Relaxed surfaces of Al3P2SiON7 (Pm)

Miller indices refer to the conventional cell with roughly a = 7.9 Å, b = 2.9 Å, c = 7.6 Å, beta = 119.9°. A slab's termination, or an adsorbate's site, needn't be the most stable one. Unless it was free, the lattice is the bulk crystal's, which may come from another functional.

A (10-1) slab (6 Al, 14 N, 2 O, 4 P and 2 Si atoms), relaxed in r2SCAN with the first 12 atoms held:
28
Lattice="2.9075 0 0 0 7.766 0 0 0 25.9325" pbc="T T F"
P 0 1.755 10.871
Si 0 6.55 11.188
N 1.454 5.765 11.647
N 0 0.421 11.801
N 0 3.067 11.758
Al 1.454 4.015 12.298
Al 0 0.765 13.635
N 1.454 4.244 14.139
N 1.454 1.592 14.319
O 0 6.843 14.284
Al 1.454 5.951 14.752
P 1.454 2.979 15.104
N 1.454 7.683 7.355
O 0 2.478 7.531
Al 0 4.167 7.777
N 1.454 5.072 7.851
Al 1.454 1.518 8.019
P 1.454 6.621 8.443
N 0 6.613 9.427
N 1.454 1.759 9.896
N 0 3.009 16.051
N 1.454 6.019 16.613
P 0 5.844 17.585
Si 0 3.024 17.876
N 1.454 2.165 18.261
Al 1.454 0.409 18.416
N 0 4.566 18.43
N 0 7.214 18.48

A (10-1) slab (6 Al, 14 N, 2 O, 4 P and 2 Si atoms), relaxed in r2SCAN with the first 12 atoms held:
28
Lattice="2.9075 0 0 0 7.766 0 0 0 26.7339" pbc="T T F"
N 1.454 0.08 11.159
O 0 2.678 11.304
N 1.454 5.193 11.339
Al 1.454 1.786 11.772
P 1.454 6.58 12.124
N 0 6.635 13.099
N 1.454 1.734 13.635
P 0 1.755 14.566
Si 0 6.55 14.883
N 1.454 5.765 15.342
N 0 0.421 15.496
N 0 3.067 15.453
N 1.454 5.158 6.988
P 0 5.262 7.746
N 1.454 1.469 8.674
Si 0 2.327 8.679
N 0 6.529 8.782
N 0 3.948 8.863
Al 1.454 7.406 9.334
Al 0 4.42 10.642
Al 1.454 3.919 16.092
Al 0 0.973 17.343
N 1.454 4.35 17.829
Al 1.454 6.061 17.816
N 1.454 1.777 17.906
O 0 7.002 17.94
P 1.454 3.088 18.934
N 0 3.135 19.697

A (001) slab (6 Al, 14 N, 2 O, 4 P and 2 Si atoms), relaxed in r2SCAN with the first 12 atoms held:
28
Lattice="2.9075 0 0 0 7.8675 0 0 0 26.6158" pbc="T T F"
N 0 4.849 11.142
N 0 7.704 11.094
N 1.454 2.593 11.434
Al 0 1.575 11.773
Si 0 6.317 12.158
N 1.454 6.292 13.067
O 0 1.232 13.549
Al 1.454 1.157 14.553
Al 1.454 5.917 14.897
N 0 4.957 15.415
N 1.454 2.709 15.583
N 1.454 7.601 15.677
O 0 5.197 6.949
Al 1.454 5.234 7.779
N 0 1.116 8.816
Al 1.454 2.116 8.89
N 1.454 6.746 9.008
N 1.454 3.861 9.104
P 0 7.497 9.476
P 1.454 4.044 10.682
P 0 3.481 16.084
P 1.454 7.843 17.276
N 0 0.784 17.708
N 0 3.614 17.668
Al 0 5.378 17.927
N 1.454 6.392 18.014
Si 0 2.239 18.911
N 1.454 2.259 19.642

A (20-1) slab (18 Al, 42 N, 6 O, 12 P and 6 Si atoms), relaxed in r2SCAN with the first 36 atoms held:
84
Lattice="5.8149 0 0 0 13.1819 0 0 0 25.6971" pbc="T T F"
P 0 10.489 10.746
P 2.907 10.489 10.746
N 1.454 4.285 10.892
N 4.361 4.285 10.892
N 0 8.869 10.872
N 2.907 8.869 10.872
P 1.454 2.705 11.084
P 4.361 2.705 11.084
N 0 2.258 11.952
N 2.907 2.258 11.952
N 0 11.172 12.175
N 2.907 11.172 12.175
Al 1.454 5.446 12.285
Al 4.361 5.446 12.285
O 0 6.452 12.333
O 2.907 6.452 12.333
Al 0 8.236 12.628
Al 2.907 8.236 12.628
Al 1.454 11.715 13.121
Al 4.361 11.715 13.121
N 1.454 0.373 13.446
N 4.361 0.373 13.446
Si 0 1.282 13.447
Si 2.907 1.282 13.447
N 1.454 8.603 13.637
N 4.361 8.603 13.637
N 1.454 4.458 13.865
N 4.361 4.458 13.865
P 0 4.004 14.679
P 2.907 4.004 14.679
N 0 2.383 14.805
N 2.907 2.383 14.805
N 1.454 10.981 14.825
N 4.361 10.981 14.825
P 1.454 9.402 15.016
P 4.361 9.402 15.016
O 0 1.208 7.423
O 2.907 1.208 7.423
N 1.454 11.743 7.396
N 4.361 11.743 7.396
Al 1.454 0.285 7.7
Al 4.361 0.285 7.7
N 0 9.485 8.224
N 2.907 9.485 8.224
P 1.454 10.472 8.22
P 4.361 10.472 8.22
N 0 4.374 8.266
N 2.907 4.374 8.266
Al 0 2.647 8.633
Al 2.907 2.647 8.633
Al 1.454 5.072 9.015
Al 4.361 5.072 9.015
N 1.454 7.064 9.195
N 4.361 7.064 9.195
Si 0 7.942 9.362
Si 2.907 7.942 9.362
N 1.454 1.957 9.613
N 4.361 1.957 9.613
N 1.454 10.916 9.908
N 4.361 10.916 9.908
N 0 8.979 15.904
N 2.907 8.979 15.904
N 0 4.687 16.134
N 2.907 4.687 16.134
Al 1.454 12.019 16.356
Al 4.361 12.019 16.356
O 0 12.99 16.565
O 2.907 12.99 16.565
Al 0 1.77 16.693
Al 2.907 1.77 16.693
Al 1.454 4.178 17.16
Al 4.361 4.178 17.16
N 1.454 2.409 17.476
N 4.361 2.409 17.476
P 0 9.473 17.564
P 2.907 9.473 17.564
N 1.454 10.409 17.602
N 4.361 10.409 17.602
Si 0 6.596 18.348
Si 2.907 6.596 18.348
N 1.454 5.75 18.384
N 4.361 5.75 18.384
N 0 8.225 18.463
N 2.907 8.225 18.463

A (10-2) slab (9 Al, 21 N, 3 O, 6 P and 3 Si atoms), relaxed in r2SCAN with the first 17 atoms held:
42
Lattice="2.9075 0 0 0 13.6709 0 0 0 26.2268" pbc="T T F"
N 1.454 0.031 10.851
P 1.454 1.625 10.859
P 0 5.383 11.554
N 0 2.148 11.683
N 0 6.961 11.688
Al 1.454 8.051 11.696
O 0 11.489 12.048
Al 1.454 10.94 12.893
N 0 4.673 13.017
N 1.454 9.151 13.191
Si 0 2.945 13.281
N 1.454 2.484 14.065
Al 0 5.868 14.449
N 1.454 11.804 14.543
N 1.454 6.924 14.643
P 1.454 8.518 14.651
P 0 12.277 15.346
N 1.454 11.554 7.01
P 0 12.031 7.598
N 0 0.005 7.774
O 0 4.463 8.226
Al 1.454 0.873 8.265
Al 1.454 4.133 9.002
N 0 11.511 9.238
N 1.454 2.237 9.403
Si 0 9.938 9.735
N 1.454 9.224 10.193
Al 0 12.66 10.686
N 1.454 4.9 10.772
N 0 0.185 15.436
N 0 9.042 15.421
Al 1.454 1.219 15.549
O 0 4.715 15.838
Al 1.454 3.836 16.231
N 0 11.588 16.782
N 1.454 2.307 16.99
Si 0 9.785 17.142
N 1.454 9.433 17.815
Al 0 12.926 17.993
N 1.454 0.12 18.453
P 1.454 1.788 18.602
N 0 2.241 19.208

A (010) slab (24 Al, 56 N, 8 O, 16 P and 8 Si atoms), relaxed in r2SCAN:
112
Lattice="7.766 0 0 0.5636 13.3494 0 0 0 25.5498" pbc="T T F"
N 4.511 11.726 6.671
P 2.919 12.41 6.872
N 2.221 10.916 6.963
O 5.364 9.055 7.098
Al 3.861 9.894 7.166
Si 5.857 12.366 7.355
N 2.464 6.266 7.722
N 4.016 2.188 8.01
N 0.468 8.664 8.145
N 6.688 2.014 8.185
Al 6.372 8.191 8.211
Al 0.862 10.539 8.188
P 5.387 1.181 8.306
Al 2.426 1.423 8.427
Al 4.288 3.972 8.402
N 2.658 5.242 8.439
N 6.889 11.495 8.359
N 6.364 6.431 8.532
N 3.089 8.638 8.454
P 1.746 7.808 8.58
N 2.931 13.02 8.564
Al 7.495 2.712 9.636
O 1.498 2.114 9.739
N 4.331 11.134 9.74
N 5.221 0.252 9.848
N 5.231 4.449 9.824
N 7.871 4.547 9.757
P 6.479 5.523 9.763
N 1.66 11.083 9.807
O 5.713 8.766 9.882
Al 4.015 9.266 9.908
Si 5.976 11.804 9.853
P 2.938 12.027 9.882
Si 1.64 5.245 10.026
N 1.609 6.98 10.077
P 5.332 1.231 11.225
N 6.725 2.03 11.186
N 4.025 2.164 11.17
Al 2.323 1.509 11.264
Al 4.278 3.993 11.324
Al 6.52 8.178 11.315
Al 0.695 10.675 11.287
N 6.737 11.379 11.297
N 2.932 12.975 11.313
N 2.53 4.691 11.359
N 6.519 6.319 11.357
N 3.136 8.687 11.404
N 0.44 8.865 11.419
P 1.727 7.939 11.458
N 5.277 0.276 12.68
O 1.477 1.997 12.729
Al 7.566 2.675 12.674
Si 5.915 11.829 12.721
N 5.238 4.487 12.778
N 7.898 4.512 12.789
Si 1.75 5.155 12.829
P 6.528 5.411 12.761
O 5.641 8.672 12.821
N 1.637 11.161 12.771
N 4.297 11.187 12.761
P 2.926 12.086 12.788
N 1.676 6.95 12.87
Al 3.965 9.349 12.876
P 5.328 1.264 14.092
N 6.737 2.012 14.146
N 4.041 2.191 14.131
Al 2.355 1.503 14.234
N 6.533 6.301 14.237
Al 0.677 10.667 14.226
N 6.695 11.366 14.191
N 2.918 12.994 14.193
Al 4.297 4.001 14.262
N 2.572 4.705 14.253
P 1.731 7.906 14.325
Al 6.488 8.184 14.286
N 3.124 8.704 14.364
N 0.424 8.838 14.379
N 5.21 0.305 15.473
Si 5.804 11.919 15.524
Al 7.616 2.591 15.642
O 1.548 2.091 15.668
N 5.261 4.408 15.743
Si 1.812 5.129 15.697
P 6.54 5.352 15.668
N 1.62 6.927 15.702
N 1.63 11.124 15.725
N 7.932 4.459 15.81
O 5.663 8.789 15.811
N 4.27 11.222 15.793
P 2.878 12.197 15.787
Al 3.893 9.386 15.914
P 5.347 1.134 16.97
N 6.532 6.345 16.986
N 2.763 13.106 17.018
N 6.69 1.963 17.096
Al 6.591 8.098 17.123
Al 0.687 10.647 17.148
N 6.823 11.917 17.111
N 2.724 4.821 17.191
P 1.786 7.856 17.244
Al 2.207 1.516 17.339
N 4.069 1.989 17.404
Al 4.463 3.864 17.361
N 3.086 8.688 17.365
N 0.415 8.863 17.54
N 6.629 12.941 17.828
Si 1.692 5.691 18.195
Al 7.462 3.22 18.384
O 1.199 2.38 18.452
N 5.822 4.242 18.587
P 6.52 5.735 18.678
N 0.346 5.051 18.879
